Relaxed point defects in PdInSb (Aem2)

Each is one defect in a periodic cell, named by the atoms that it adds and removes. Nearby atoms may have rearranged, and its site needn't be the most stable one. Unless it was free, the lattice is the bulk crystal's, which may come from another functional.

One interstitial H atom (HIn12Pd12Sb12), relaxed in r2SCAN with the lattice free:
37
Lattice="6.5107 0.0102 -6.5961 -6.5187 -6.1413 -3.2964 -13.0385 0.012 -6.6132" pbc="T T T"
Pd -11.342 -4.505 -13.234
In -9.157 -3.058 -12.173
In -13.102 -6.04 -11.76
Sb -16.308 -6.123 -11.598
Sb -9.753 -6.12 -11.589
In -6.509 0.011 -11.644
Sb -12.475 -3.073 -10.952
Sb -5.957 -3.059 -10.968
Pd -14.728 -4.483 -9.929
Pd -8.15 -4.507 -9.873
Pd -1.648 -4.511 -9.909
Pd -8.162 -1.616 -9.919
Pd -1.649 -1.631 -9.864
In -10.373 -3.08 -8.874
In -3.867 -3.057 -8.884
Sb -3.247 -6.132 -8.268
In 0.014 -0.003 -8.142
In -13.144 -6.03 -7.98
Sb -7.057 -3.08 -7.691
Sb -0.538 -3.074 -7.651
Sb -13.583 -3.013 -7.673
Pd -11.35 -4.519 -6.551
Pd -4.853 -4.485 -6.597
Pd -11.364 -1.629 -6.625
Pd -4.843 -1.604 -6.597
Pd 1.643 -1.626 -6.54
H -5.989 -0.347 -6.5
In -9.13 -3.064 -5.588
In -2.635 -3.047 -5.572
In -6.498 -6.112 -4.965
Sb -9.771 -0.008 -5.01
Sb -3.218 0.005 -4.953
In 0.007 0.008 -4.909
Sb -5.962 -3.064 -4.346
Pd -1.626 -1.604 -3.269
In -3.864 -3.061 -2.273
Sb -3.257 -0.009 -1.657
